Relaxed structures from a DFT study of W on Se's site beside a vacancy of Se across the layer in free-standing monolayer 2H-WSe2

They can include metastable forms and reference structures, such as a clean host or a free molecule. Learned potentials proposed many of the starting structures, and made any amorphous part.

A slab (Se70W37, charge +2), relaxed in r2SCAN+rVV10:
107
Lattice="19.7951 0 0 -9.8975 17.143 0 0 0 19" pbc="T T F"
Se 3.24 1.88 7.828
Se 6.583 1.904 7.82
Se 9.898 1.902 7.816
Se 13.212 1.904 7.821
Se 16.554 1.879 7.827
Se -1.6 4.723 7.827
Se 1.6 4.72 7.829
Se 4.933 4.752 7.818
Se 8.245 4.758 7.805
Se 11.55 4.758 7.805
Se 14.861 4.752 7.818
Se -3.292 7.605 7.821
Se 0 7.609 7.843
Se 3.292 7.604 7.821
Se 6.594 7.617 7.805
Se 9.897 7.618 7.8
Se 13.201 7.617 7.805
Se -4.947 10.476 7.815
Se -1.649 10.471 7.825
Se 1.649 10.471 7.826
Se 4.948 10.476 7.816
Se 8.247 10.48 7.806
Se 11.548 10.48 7.805
Se -6.606 13.345 7.82
Se -3.302 13.335 7.825
Se 0.001 13.332 7.828
Se 3.303 13.335 7.826
Se 6.607 13.346 7.821
Se 9.897 13.35 7.818
Se -4.956 16.194 7.842
Se -1.653 16.191 7.825
Se 1.654 16.191 7.825
Se 4.957 16.194 7.843
Se -8.256 16.252 7.827
Se 8.258 16.253 7.829
W 0.002 0.015 9.547
W 3.283 0.008 9.511
W 6.597 0.006 9.494
W 9.898 0.002 9.488
W 13.199 0.006 9.495
W 16.513 0.008 9.511
W -1.638 2.849 9.544
W 1.636 2.847 9.547
W 4.928 2.851 9.486
W 8.243 2.858 9.479
W 11.552 2.858 9.479
W 14.868 2.851 9.486
W -3.284 5.697 9.486
W 0 5.694 9.511
W 3.284 5.697 9.487
W 6.596 5.712 9.473
W 9.897 5.714 9.469
W 13.199 5.712 9.473
W -1.655 8.565 9.495
W 1.655 8.565 9.495
W 4.949 8.565 9.479
W 8.249 8.57 9.469
W 11.546 8.57 9.469
W 14.847 8.565 9.479
W -3.302 11.426 9.488
W 0 11.424 9.492
W 3.302 11.426 9.488
W 6.603 11.431 9.479
W 9.898 11.43 9.473
W 13.193 11.43 9.478
W -8.254 14.306 9.486
W -4.955 14.282 9.494
W -1.652 14.286 9.492
W 1.653 14.286 9.493
W 4.956 14.283 9.495
W 8.255 14.306 9.487
W -0.006 1.906 11.091
Se 9.898 1.912 11.146
Se 4.953 4.763 11.144
Se 8.25 4.766 11.14
Se 11.545 4.766 11.14
Se 14.842 4.764 11.144
Se 6.604 7.617 11.14
Se 9.898 7.618 11.136
Se 13.191 7.617 11.14
Se -4.956 10.471 11.146
Se 4.956 10.471 11.147
Se 8.252 10.471 11.14
Se 11.544 10.471 11.139
Se 9.898 13.328 11.144
Se 3.286 1.906 11.199
Se 6.595 1.914 11.153
Se 13.2 1.914 11.153
Se 16.51 1.906 11.199
Se -1.645 4.748 11.198
Se 1.644 4.747 11.2
Se -3.307 7.61 11.153
Se 0 7.625 11.162
Se 3.307 7.61 11.154
Se -1.654 10.475 11.158
Se 1.654 10.475 11.158
Se -6.609 13.33 11.153
Se -3.301 13.329 11.158
Se 0 13.332 11.157
Se 3.302 13.329 11.159
Se 6.61 13.33 11.154
Se -8.256 16.2 11.198
Se -4.942 16.185 11.161
Se -1.647 16.193 11.158
Se 1.648 16.193 11.158
Se 4.943 16.186 11.162
Se 8.258 16.201 11.2

A slab (Se70W37, charge +2, net moment 2 μB), relaxed in r2SCAN+rVV10:
107
Lattice="19.7951 0 0 -9.8975 17.143 0 0 0 19" pbc="T T F"
Se 3.339 1.832 7.752
Se 16.463 1.838 7.758
Se 6.618 1.888 7.818
Se 9.897 1.885 7.816
Se 13.18 1.89 7.818
Se 4.944 4.753 7.825
Se 8.247 4.768 7.813
Se 11.544 4.767 7.811
Se 14.845 4.755 7.824
Se 6.598 7.633 7.836
Se 9.894 7.64 7.826
Se 13.193 7.636 7.832
Se 11.543 10.513 7.848
Se -1.646 16.165 7.835
Se 1.652 16.164 7.836
Se -1.621 4.694 7.853
Se 1.614 4.683 7.858
Se -3.294 7.588 7.855
Se -0.001 7.568 7.881
Se 3.291 7.581 7.862
Se -1.651 10.44 7.868
Se 1.654 10.438 7.87
Se -4.957 10.477 7.854
Se 4.954 10.474 7.859
Se 8.249 10.514 7.85
Se -3.298 13.313 7.857
Se 0.002 13.297 7.854
Se 3.303 13.315 7.861
Se -6.623 13.376 7.863
Se 6.627 13.376 7.868
Se 9.896 13.402 7.88
Se -4.948 16.169 7.858
Se 4.954 16.172 7.864
Se -8.299 16.331 7.915
Se 8.31 16.338 7.92
W 3.328 0.034 9.531
W 16.475 0.039 9.535
W 1.772 2.76 9.496
W 4.964 2.838 9.476
W 14.834 2.84 9.475
W 18.022 2.783 9.502
W 8.26 2.858 9.48
W 11.535 2.857 9.48
W -0.007 5.655 9.547
W 3.298 5.663 9.516
W 6.6 5.712 9.488
W 9.897 5.72 9.481
W 13.188 5.716 9.485
W 16.49 5.672 9.511
W -1.65 8.528 9.535
W 1.646 8.526 9.538
W 4.948 8.556 9.518
W 8.252 8.59 9.502
W 11.538 8.589 9.499
W 14.846 8.56 9.512
W -3.305 11.41 9.524
W 0.002 11.396 9.53
W 3.304 11.411 9.528
W -6.602 11.454 9.52
W 6.601 11.451 9.525
W 9.898 11.462 9.522
W -4.945 14.274 9.526
W -1.642 14.269 9.516
W 1.644 14.268 9.518
W 4.951 14.275 9.53
W -8.252 14.355 9.542
W 8.255 14.363 9.546
W -3.287 17.133 9.501
W 0.003 17.126 9.495
W 3.288 17.138 9.503
W 0.011 0.198 9.676
W 0.001 2.277 11.101
Se 8.255 4.763 11.149
Se 11.539 4.763 11.148
Se 3.359 1.902 11.209
Se 6.623 1.906 11.152
Se 9.898 1.9 11.151
Se 13.174 1.911 11.152
Se 16.439 1.909 11.212
Se -1.654 4.682 11.223
Se 1.635 4.661 11.222
Se 4.974 4.738 11.157
Se 14.815 4.744 11.153
Se -3.314 7.579 11.186
Se -0.003 7.577 11.207
Se 3.309 7.572 11.189
Se 6.612 7.613 11.167
Se 9.896 7.62 11.16
Se 13.181 7.616 11.163
Se -1.656 10.447 11.193
Se 1.656 10.446 11.196
Se -4.961 10.466 11.183
Se 4.959 10.465 11.188
Se 8.252 10.491 11.181
Se 11.544 10.49 11.179
Se -3.29 13.318 11.188
Se 0 13.311 11.188
Se 3.293 13.32 11.191
Se -6.608 13.357 11.197
Se 6.612 13.358 11.2
Se 9.898 13.375 11.195
Se -4.919 16.182 11.184
Se -1.64 16.184 11.172
Se 1.644 16.184 11.174
Se 4.923 16.187 11.184
Se -8.242 16.275 11.245
Se 8.253 16.284 11.248

A slab (Se70W37), relaxed in r2SCAN+rVV10:
107
Lattice="19.7951 0 0 -9.8975 17.143 0 0 0 19" pbc="T T F"
Se -1.63 4.88 7.743
Se -8.14 16.149 7.745
Se 14.841 4.769 7.847
Se 13.181 7.619 7.832
Se -3.301 7.663 7.833
Se -4.933 10.486 7.832
Se 11.54 10.462 7.833
Se -6.562 13.311 7.833
Se 9.901 13.324 7.848
Se 6.532 1.897 7.896
Se 9.887 1.908 7.888
Se 13.235 1.922 7.893
Se 16.598 1.93 7.912
Se 4.855 4.708 7.912
Se 8.194 4.739 7.879
Se 11.522 4.751 7.861
Se 0.01 7.643 7.874
Se 3.259 7.567 7.895
Se 6.552 7.584 7.879
Se 9.862 7.598 7.852
Se -1.623 10.502 7.855
Se 1.671 10.489 7.884
Se 4.946 10.465 7.887
Se 8.226 10.459 7.86
Se -3.265 13.344 7.855
Se 0.039 13.356 7.881
Se 3.341 13.358 7.901
Se 6.632 13.356 7.893
Se -4.925 16.189 7.875
Se -1.629 16.204 7.885
Se 1.692 16.215 7.901
Se 5.01 16.225 7.921
Se 8.32 16.261 7.91
Se 3.107 1.859 7.959
Se 1.513 4.62 7.958
W 8.212 2.844 9.549
W 11.552 2.863 9.542
W 14.889 2.899 9.542
W -1.621 3.096 9.524
W 6.543 5.682 9.549
W 9.867 5.701 9.525
W 13.182 5.725 9.507
W -3.307 5.762 9.489
W 4.919 8.547 9.549
W -4.96 8.588 9.496
W -1.652 8.603 9.519
W 8.222 8.551 9.525
W 11.53 8.561 9.5
W -3.286 11.437 9.512
W 0.017 11.447 9.539
W 6.605 11.429 9.542
W 9.899 11.409 9.507
W 13.205 11.411 9.496
W -8.212 14.255 9.49
W -4.925 14.269 9.519
W -1.626 14.293 9.539
W 8.305 14.299 9.542
W -9.683 17.046 9.525
W 9.916 0.009 9.554
W 13.244 0.027 9.57
W 16.553 0.03 9.595
W 4.857 2.802 9.57
W 3.206 5.664 9.569
W -0.085 5.75 9.552
W 1.645 8.582 9.551
W 3.316 11.44 9.553
W 1.683 14.305 9.558
W 4.995 14.312 9.57
W -6.612 17.053 9.553
W -3.293 17.134 9.552
W 1.411 2.721 9.704
W -0.458 1.642 11.07
Se 6.555 1.891 11.219
Se 9.892 1.917 11.209
Se 13.231 1.948 11.213
Se 16.591 1.971 11.245
Se 4.877 4.721 11.215
Se 8.215 4.752 11.202
Se 11.536 4.777 11.187
Se 14.84 4.815 11.174
Se -1.704 4.868 11.243
Se 3.265 7.589 11.219
Se 6.574 7.595 11.202
Se 9.883 7.611 11.179
Se 13.185 7.63 11.164
Se -3.321 7.657 11.168
Se -0.022 7.663 11.209
Se -4.947 10.478 11.168
Se -1.648 10.496 11.191
Se 1.658 10.492 11.213
Se 4.956 10.465 11.208
Se 8.255 10.458 11.187
Se 11.551 10.459 11.164
Se -6.577 13.296 11.168
Se -3.282 13.325 11.191
Se 0.021 13.346 11.21
Se 3.333 13.347 11.222
Se 6.652 13.34 11.213
Se 9.94 13.3 11.174
Se -8.186 16.09 11.243
Se -4.924 16.151 11.21
Se -1.632 16.191 11.213
Se 1.678 16.213 11.222
Se 4.99 16.214 11.244
Se 8.352 16.234 11.247
Se 3.18 1.831 11.257
Se 1.526 4.699 11.256

A slab (Se70W37, net moment 2 μB), relaxed in r2SCAN+rVV10:
107
Lattice="19.7951 0 0 -9.8975 17.143 0 0 0 19" pbc="T T F"
Se 3.23 1.876 7.832
Se 6.577 1.898 7.823
Se 9.897 1.899 7.818
Se 13.217 1.898 7.822
Se 16.563 1.876 7.83
Se -1.59 4.716 7.831
Se 1.591 4.717 7.83
Se 4.922 4.746 7.823
Se 14.872 4.746 7.822
Se 8.24 4.754 7.805
Se 11.554 4.754 7.805
Se -3.284 7.603 7.822
Se 0 7.611 7.844
Se 3.284 7.604 7.823
Se 6.588 7.616 7.805
Se 9.897 7.618 7.799
Se 13.206 7.616 7.805
Se -4.944 10.477 7.818
Se -1.647 10.472 7.831
Se 1.648 10.472 7.831
Se 4.945 10.478 7.818
Se 8.245 10.485 7.805
Se 11.55 10.485 7.805
Se -3.301 13.336 7.83
Se 0 13.333 7.832
Se 3.301 13.336 7.831
Se -6.603 13.353 7.822
Se 6.604 13.354 7.823
Se 9.897 13.363 7.823
Se -4.955 16.193 7.844
Se -1.654 16.19 7.831
Se 1.654 16.19 7.831
Se 4.955 16.193 7.844
Se -8.255 16.261 7.829
Se 8.258 16.264 7.831
W 6.596 0.001 9.499
W 9.897 0 9.49
W 13.199 0.001 9.499
W 4.927 2.844 9.489
W 14.867 2.844 9.488
W 8.241 2.854 9.478
W 11.554 2.854 9.477
W -3.278 5.701 9.489
W 0.001 5.717 9.522
W 3.278 5.702 9.489
W 6.592 5.71 9.47
W 9.897 5.712 9.464
W 13.202 5.71 9.47
W -4.943 8.565 9.477
W -1.65 8.568 9.499
W 1.65 8.568 9.499
W 4.944 8.566 9.478
W 8.246 8.572 9.464
W 11.549 8.572 9.464
W -6.6 11.434 9.477
W -3.3 11.427 9.49
W 0 11.427 9.496
W 3.3 11.428 9.49
W 6.6 11.435 9.478
W 9.898 11.435 9.47
W -8.247 14.308 9.488
W -4.951 14.286 9.498
W -1.65 14.285 9.496
W 1.651 14.286 9.496
W 4.952 14.286 9.499
W 8.248 14.31 9.489
W -6.595 17.139 9.522
W 6.594 17.141 9.522
W 0.004 0.007 9.56
W -1.642 2.85 9.562
W 1.64 2.854 9.562
W -0.001 1.901 11.111
Se 9.897 1.912 11.143
Se 4.948 4.761 11.14
Se 8.248 4.765 11.133
Se 11.547 4.765 11.133
Se 14.847 4.761 11.139
Se 6.602 7.616 11.133
Se 9.898 7.618 11.126
Se 13.193 7.616 11.132
Se -4.956 10.471 11.143
Se 4.956 10.472 11.144
Se 8.252 10.474 11.133
Se 11.544 10.473 11.133
Se 9.898 13.333 11.14
Se 3.282 1.903 11.2
Se 6.593 1.913 11.154
Se 13.201 1.913 11.153
Se 16.51 1.903 11.2
Se -1.641 4.747 11.2
Se 1.641 4.749 11.201
Se -3.305 7.609 11.153
Se 0 7.634 11.175
Se 3.305 7.61 11.154
Se -1.654 10.476 11.16
Se 1.654 10.477 11.16
Se -6.608 13.331 11.153
Se -3.3 13.328 11.16
Se 0 13.333 11.16
Se 3.3 13.328 11.16
Se 6.609 13.333 11.154
Se -8.254 16.202 11.2
Se -4.935 16.182 11.175
Se -1.646 16.193 11.16
Se 1.646 16.193 11.16
Se 4.935 16.182 11.175
Se 8.256 16.205 11.199

A slab (Se70W37, charge +1, net moment 1 μB), relaxed in r2SCAN+rVV10:
107
Lattice="19.7951 0 0 -9.8975 17.143 0 0 0 19" pbc="T T F"
Se 8.213 4.746 7.85
Se -1.612 4.826 7.761
Se 11.531 4.753 7.834
Se 14.846 4.762 7.826
Se -3.297 7.641 7.818
Se 6.568 7.595 7.849
Se 9.874 7.605 7.828
Se 13.188 7.618 7.814
Se -4.938 10.482 7.817
Se -1.631 10.489 7.837
Se 8.233 10.466 7.834
Se 11.542 10.468 7.814
Se -6.577 13.324 7.818
Se -3.278 13.341 7.838
Se 9.898 13.333 7.826
Se -8.172 16.19 7.761
Se 3.153 1.878 7.913
Se 6.55 1.902 7.868
Se 9.889 1.906 7.858
Se 13.223 1.915 7.859
Se 16.572 1.911 7.854
Se 1.554 4.645 7.914
Se 4.887 4.726 7.878
Se 0.012 7.627 7.858
Se 3.273 7.577 7.867
Se 1.665 10.481 7.859
Se 4.947 10.467 7.858
Se 0.025 13.347 7.857
Se 3.327 13.348 7.868
Se 6.622 13.351 7.859
Se -4.934 16.195 7.859
Se -1.637 16.2 7.859
Se 1.677 16.206 7.868
Se 4.986 16.211 7.884
Se 8.293 16.254 7.855
W 9.91 0.007 9.526
W 13.227 0.02 9.535
W 16.543 0.028 9.544
W 4.884 2.824 9.541
W 8.224 2.85 9.522
W 11.552 2.861 9.514
W 14.883 2.878 9.512
W -1.642 3 9.501
W -3.299 5.735 9.475
W -0.041 5.721 9.529
W 3.239 5.673 9.541
W 6.565 5.694 9.521
W 9.879 5.706 9.501
W 13.188 5.719 9.486
W -1.653 8.585 9.502
W 1.65 8.574 9.527
W 4.931 8.553 9.521
W 8.233 8.559 9.501
W 11.536 8.565 9.482
W 14.839 8.577 9.48
W -3.292 11.432 9.496
W 0.011 11.436 9.517
W 3.312 11.434 9.526
W 6.605 11.43 9.514
W 9.898 11.418 9.487
W 13.199 11.419 9.48
W -8.229 14.275 9.476
W -4.938 14.274 9.502
W -1.636 14.29 9.517
W 1.672 14.298 9.529
W 4.982 14.301 9.535
W 8.285 14.307 9.512
W -9.767 17.079 9.501
W -6.611 17.103 9.53
W -3.295 17.141 9.528
W 1.482 2.757 9.666
W -0.308 1.727 11.091
Se 13.188 7.625 11.147
Se 11.549 10.465 11.147
Se 3.225 1.86 11.239
Se 6.572 1.899 11.194
Se 9.896 1.915 11.183
Se 13.223 1.935 11.185
Se 16.571 1.944 11.218
Se 1.574 4.717 11.239
Se 4.91 4.739 11.192
Se -1.682 4.814 11.203
Se 8.231 4.758 11.178
Se 11.542 4.773 11.164
Se 14.843 4.793 11.152
Se -3.316 7.635 11.152
Se -0.014 7.644 11.184
Se 3.282 7.598 11.194
Se 6.588 7.606 11.178
Se 9.891 7.615 11.159
Se -4.951 10.474 11.151
Se -1.651 10.485 11.171
Se 1.656 10.485 11.189
Se 4.958 10.468 11.182
Se 8.256 10.465 11.164
Se -6.592 13.31 11.153
Se -3.291 13.326 11.172
Se 0.013 13.34 11.185
Se 3.323 13.341 11.193
Se 6.639 13.34 11.184
Se 9.924 13.314 11.153
Se -8.218 16.136 11.204
Se -4.933 16.164 11.185
Se -1.637 16.19 11.189
Se 1.669 16.206 11.194
Se 4.98 16.208 11.201
Se 8.32 16.237 11.219

A slab (Se70W37, charge +1, net moment 1 μB), relaxed in r2SCAN+rVV10:
107
Lattice="19.7951 0 0 -9.8975 17.143 0 0 0 19" pbc="T T F"
Se 11.58 4.747 7.849
Se 1.608 4.828 7.76
Se 4.945 4.762 7.825
Se 8.261 4.753 7.833
Se 3.293 7.641 7.817
Se 6.604 7.618 7.813
Se 9.918 7.605 7.826
Se 13.225 7.596 7.848
Se 1.629 10.49 7.837
Se 4.936 10.482 7.816
Se 8.251 10.468 7.812
Se 11.56 10.466 7.833
Se 3.276 13.343 7.837
Se 6.576 13.325 7.816
Se 9.895 13.333 7.824
Se 8.171 16.192 7.76
Se 3.219 1.911 7.854
Se 6.568 1.916 7.859
Se 9.903 1.907 7.858
Se 13.244 1.903 7.868
Se 16.644 1.882 7.915
Se -1.557 4.647 7.913
Se 14.906 4.726 7.878
Se -3.275 7.578 7.867
Se -0.015 7.628 7.859
Se -4.948 10.468 7.857
Se -1.667 10.482 7.859
Se -3.329 13.349 7.868
Se -0.027 13.348 7.857
Se -6.623 13.35 7.858
Se -4.989 16.212 7.883
Se -1.679 16.207 7.868
Se 1.635 16.201 7.859
Se 4.934 16.197 7.858
Se -8.293 16.252 7.851
W 3.248 0.027 9.544
W 6.565 0.021 9.535
W 9.883 0.008 9.526
W 13.191 -0.001 9.528
W 14.91 2.825 9.542
W 4.908 2.878 9.511
W 8.24 2.862 9.514
W 11.569 2.851 9.521
W 1.638 3.002 9.5
W -3.242 5.675 9.541
W 0.037 5.722 9.53
W 3.296 5.735 9.475
W 6.604 5.719 9.485
W 9.913 5.707 9.499
W 13.228 5.695 9.52
W -4.934 8.554 9.521
W -1.653 8.576 9.528
W 1.651 8.586 9.501
W 4.953 8.578 9.479
W 8.256 8.565 9.48
W 11.56 8.559 9.499
W -3.314 11.435 9.526
W -0.013 11.438 9.517
W 3.29 11.433 9.495
W 6.594 11.42 9.478
W 9.894 11.418 9.485
W 13.188 11.43 9.513
W -4.984 14.302 9.535
W -1.675 14.299 9.529
W 1.634 14.292 9.517
W 4.937 14.276 9.501
W 8.228 14.276 9.474
W 11.508 14.306 9.51
W 6.611 17.105 9.529
W 9.769 17.077 9.499
W -1.48 2.762 9.668
W 0.31 1.725 11.091
Se 6.604 7.626 11.146
Se 4.949 10.475 11.149
Se 8.244 10.465 11.145
Se 3.219 1.943 11.219
Se 6.568 1.937 11.184
Se 9.897 1.916 11.182
Se 13.221 1.9 11.194
Se 16.57 1.862 11.239
Se -1.577 4.72 11.24
Se 14.882 4.74 11.192
Se 1.679 4.814 11.203
Se 4.949 4.794 11.152
Se 8.25 4.774 11.163
Se 11.561 4.759 11.177
Se -3.284 7.599 11.194
Se 0.012 7.646 11.184
Se 3.313 7.635 11.151
Se 9.901 7.615 11.157
Se 13.205 7.606 11.177
Se -4.96 10.469 11.182
Se -1.659 10.487 11.189
Se 1.65 10.487 11.171
Se 11.537 10.465 11.163
Se -6.642 13.34 11.183
Se -3.325 13.342 11.193
Se -0.015 13.341 11.185
Se 3.29 13.327 11.17
Se 6.591 13.311 11.151
Se 9.869 13.314 11.151
Se 8.218 16.137 11.203
Se -8.321 16.236 11.219
Se -4.983 16.209 11.201
Se -1.672 16.207 11.193
Se 1.636 16.192 11.189
Se 4.932 16.165 11.184

A slab (Se70W37, charge +2), relaxed in HSE06:
107
Lattice="19.7233 0 0 -9.8616 17.0809 0 0 0 19" pbc="T T F"
Se 3.227 1.874 7.833
Se 6.558 1.897 7.824
Se 9.862 1.896 7.82
Se 13.165 1.897 7.826
Se 16.495 1.873 7.832
Se -1.594 4.706 7.832
Se 1.593 4.703 7.834
Se 4.915 4.735 7.822
Se 8.214 4.741 7.809
Se 11.509 4.741 7.81
Se 14.808 4.735 7.823
Se -3.279 7.577 7.825
Se 0 7.582 7.846
Se 3.279 7.577 7.825
Se 6.57 7.59 7.809
Se 9.862 7.591 7.804
Se 13.154 7.589 7.81
Se -4.93 10.439 7.82
Se -1.643 10.434 7.829
Se 1.643 10.434 7.83
Se 4.93 10.439 7.821
Se 8.217 10.443 7.81
Se 11.506 10.443 7.809
Se -6.582 13.299 7.825
Se -3.29 13.287 7.829
Se 0.001 13.285 7.832
Se 3.291 13.287 7.83
Se 6.583 13.3 7.826
Se 9.862 13.303 7.823
Se -4.939 16.136 7.845
Se -1.647 16.133 7.829
Se 1.648 16.133 7.83
Se 4.939 16.136 7.847
Se -8.228 16.195 7.833
Se 8.228 16.195 7.834
W 0.001 0.033 9.548
W 3.271 0.009 9.511
W 6.572 0.006 9.494
W 9.862 0.002 9.489
W 13.151 0.006 9.496
W 16.452 0.009 9.512
W -1.617 2.831 9.545
W 1.615 2.829 9.549
W 4.908 2.842 9.487
W 8.213 2.849 9.479
W 11.511 2.849 9.48
W 14.815 2.842 9.488
W -3.272 5.676 9.488
W 0 5.675 9.512
W 3.272 5.676 9.488
W 6.571 5.692 9.474
W 9.862 5.694 9.469
W 13.152 5.692 9.474
W -1.648 8.535 9.496
W 1.648 8.535 9.496
W 4.93 8.534 9.479
W 8.219 8.54 9.469
W 11.505 8.54 9.47
W 14.794 8.534 9.48
W -3.289 11.386 9.488
W 0 11.384 9.493
W 3.29 11.385 9.489
W 6.579 11.391 9.48
W 9.862 11.391 9.474
W 13.145 11.391 9.479
W -4.937 14.233 9.494
W -1.646 14.235 9.493
W 1.647 14.235 9.493
W 4.938 14.233 9.496
W -8.225 14.256 9.488
W 8.226 14.256 9.489
W -0.005 1.9 11.118
Se 6.571 1.907 11.15
Se 9.861 1.906 11.143
Se 4.935 4.746 11.141
Se 8.22 4.749 11.136
Se 11.504 4.749 11.137
Se 14.788 4.747 11.142
Se 6.58 7.59 11.136
Se 9.862 7.591 11.132
Se 13.144 7.59 11.137
Se -4.938 10.434 11.143
Se 4.938 10.434 11.144
Se 8.222 10.434 11.137
Se 11.502 10.434 11.137
Se -6.584 13.283 11.15
Se 9.862 13.28 11.142
Se 3.273 1.9 11.194
Se 13.152 1.908 11.151
Se 16.451 1.9 11.195
Se -1.638 4.73 11.194
Se 1.638 4.73 11.195
Se -3.294 7.583 11.151
Se 0 7.599 11.16
Se 3.294 7.583 11.15
Se -1.648 10.438 11.155
Se 1.648 10.438 11.156
Se -3.289 13.281 11.155
Se 0 13.285 11.154
Se 3.289 13.281 11.156
Se 6.585 13.283 11.151
Se -8.227 16.143 11.194
Se -4.923 16.127 11.158
Se -1.641 16.135 11.155
Se 1.641 16.135 11.156
Se 4.924 16.127 11.16
Se 8.228 16.144 11.196

A slab (Se70W37, charge +1, net moment 1 μB), relaxed in HSE06:
107
Lattice="19.7233 0 0 -9.8616 17.0809 0 0 0 19" pbc="T T F"
Se 11.488 4.735 7.837
Se 14.791 4.744 7.827
Se -1.605 4.811 7.763
Se -3.284 7.614 7.817
Se 9.837 7.578 7.83
Se 13.139 7.59 7.814
Se -4.92 10.444 7.816
Se 8.201 10.429 7.837
Se 11.499 10.431 7.814
Se -1.624 10.452 7.837
Se -6.553 13.277 7.817
Se -3.265 13.294 7.837
Se 9.861 13.285 7.828
Se -8.139 16.132 7.762
Se 3.137 1.874 7.919
Se 6.524 1.897 7.873
Se 9.852 1.9 7.862
Se 13.175 1.909 7.863
Se 16.506 1.904 7.857
Se 1.549 4.623 7.921
Se 4.869 4.709 7.884
Se 8.181 4.73 7.854
Se 3.261 7.547 7.873
Se 0.013 7.599 7.86
Se 6.543 7.567 7.854
Se 1.66 10.442 7.862
Se 4.929 10.429 7.863
Se 0.025 13.299 7.859
Se 3.315 13.3 7.872
Se 6.598 13.304 7.864
Se -4.917 16.138 7.86
Se -1.631 16.143 7.861
Se 1.671 16.148 7.871
Se 4.968 16.153 7.887
Se 8.261 16.192 7.858
W 9.874 0.007 9.526
W 13.18 0.02 9.536
W 16.483 0.028 9.545
W 4.864 2.816 9.545
W 8.193 2.841 9.522
W 11.51 2.852 9.514
W 14.829 2.87 9.512
W -1.629 2.985 9.497
W 3.227 5.65 9.545
W -3.289 5.715 9.472
W -0.04 5.701 9.53
W 6.54 5.674 9.523
W 9.843 5.686 9.5
W 13.14 5.699 9.484
W 1.643 8.543 9.527
W 4.913 8.522 9.523
W 8.202 8.528 9.5
W 11.494 8.534 9.479
W 14.786 8.547 9.476
W -1.647 8.555 9.498
W -3.28 11.391 9.491
W 0.011 11.396 9.515
W 3.3 11.394 9.526
W 6.582 11.39 9.515
W 9.862 11.378 9.485
W 13.152 11.378 9.476
W -8.2 14.222 9.473
W -4.919 14.223 9.498
W -1.63 14.239 9.514
W 1.666 14.247 9.528
W 4.964 14.251 9.536
W 8.258 14.256 9.513
W -9.73 17.028 9.497
W -6.586 17.042 9.529
W -3.284 17.079 9.527
W 1.468 2.74 9.669
W -0.33 1.707 11.108
Se 14.789 4.78 11.147
Se -3.304 7.609 11.145
Se 13.141 7.599 11.14
Se -4.933 10.437 11.142
Se 11.508 10.428 11.14
Se -6.568 13.262 11.145
Se 9.891 13.266 11.148
Se 3.211 1.851 11.238
Se 6.548 1.891 11.191
Se 9.859 1.909 11.179
Se 13.174 1.93 11.181
Se 16.51 1.938 11.216
Se 1.564 4.699 11.237
Se 4.893 4.722 11.193
Se 8.202 4.742 11.175
Se -1.679 4.798 11.194
Se 11.5 4.758 11.16
Se -0.016 7.618 11.18
Se 3.268 7.57 11.192
Se 6.564 7.579 11.176
Se 9.856 7.588 11.154
Se -1.647 10.448 11.164
Se 1.649 10.448 11.185
Se 4.94 10.431 11.179
Se 8.227 10.428 11.16
Se -3.28 13.277 11.164
Se 0.012 13.292 11.18
Se 3.31 13.294 11.19
Se 6.616 13.293 11.181
Se -8.188 16.075 11.194
Se -4.915 16.104 11.18
Se -1.632 16.131 11.184
Se 1.662 16.147 11.19
Se 4.961 16.15 11.199
Se 8.291 16.181 11.216

A slab (Se70W37, net moment 2 μB), relaxed in HSE06:
107
Lattice="19.7233 0 0 -9.8616 17.0809 0 0 0 19" pbc="T T F"
Se 3.207 1.877 7.797
Se 6.548 1.896 7.795
Se 9.862 1.897 7.793
Se 13.176 1.896 7.796
Se 16.516 1.877 7.798
Se -1.586 4.687 7.797
Se 1.586 4.687 7.797
Se 4.907 4.731 7.792
Se 8.211 4.739 7.785
Se 11.513 4.739 7.785
Se 14.817 4.73 7.793
Se -3.273 7.569 7.796
Se 0 7.579 7.803
Se 3.273 7.569 7.795
Se 6.566 7.588 7.784
Se 9.862 7.591 7.781
Se 13.157 7.587 7.785
Se -4.93 10.438 7.793
Se -1.643 10.432 7.799
Se 1.643 10.432 7.799
Se 4.93 10.438 7.793
Se 8.217 10.447 7.784
Se 11.507 10.447 7.784
Se -6.586 13.308 7.795
Se -3.292 13.288 7.799
Se 0 13.285 7.799
Se 3.292 13.288 7.799
Se 6.586 13.308 7.795
Se 9.862 13.312 7.792
Se -4.942 16.138 7.803
Se -1.649 16.134 7.799
Se 1.649 16.134 7.799
Se 4.942 16.138 7.803
Se -8.24 16.21 7.796
Se 8.239 16.21 7.796
W 8.207 2.844 9.45
W 11.516 2.844 9.45
W 6.565 5.688 9.445
W 9.862 5.691 9.442
W 13.158 5.688 9.445
W -4.924 8.532 9.45
W 4.924 8.532 9.45
W 8.216 8.541 9.442
W 11.507 8.541 9.442
W -6.578 11.397 9.449
W 6.578 11.397 9.449
W 9.862 11.397 9.445
W 3.282 0.002 9.476
W 6.566 0.002 9.46
W 9.862 0.001 9.456
W 13.158 0.002 9.461
W 16.442 0.002 9.476
W 0 0.097 9.499
W -1.556 2.798 9.5
W 1.557 2.798 9.499
W 4.896 2.839 9.454
W 14.828 2.839 9.454
W -3.263 5.667 9.454
W 0 5.688 9.476
W 3.263 5.667 9.454
W -1.641 8.532 9.461
W 1.642 8.532 9.461
W -3.288 11.386 9.456
W 0 11.385 9.459
W 3.289 11.386 9.456
W -4.937 14.24 9.46
W -1.646 14.235 9.459
W 1.646 14.235 9.459
W 4.937 14.24 9.461
W -8.229 14.267 9.453
W 8.229 14.267 9.453
Se 3.227 1.899 11.142
Se 6.556 1.905 11.114
Se 9.862 1.903 11.11
Se 13.167 1.905 11.114
Se 16.496 1.899 11.143
Se -1.616 4.693 11.143
Se 1.616 4.693 11.143
Se 4.921 4.739 11.107
Se 8.215 4.746 11.104
Se 11.508 4.746 11.105
Se 14.802 4.739 11.108
Se -3.284 7.572 11.114
Se 0 7.597 11.131
Se 3.285 7.572 11.114
Se 6.574 7.588 11.104
Se 9.862 7.591 11.1
Se 13.15 7.588 11.104
Se -4.936 10.435 11.109
Se -1.647 10.436 11.119
Se 1.647 10.436 11.119
Se 4.936 10.435 11.109
Se 8.221 10.44 11.104
Se 11.503 10.44 11.104
Se -6.59 13.297 11.114
Se -3.291 13.284 11.119
Se 0 13.285 11.119
Se 3.291 13.283 11.119
Se 6.59 13.297 11.114
Se 9.862 13.296 11.107
Se -4.926 16.129 11.13
Se -1.644 16.136 11.119
Se 1.644 16.136 11.119
Se 4.926 16.129 11.131
Se -8.249 16.181 11.142
Se 8.25 16.181 11.142
W 0.001 1.896 11.219
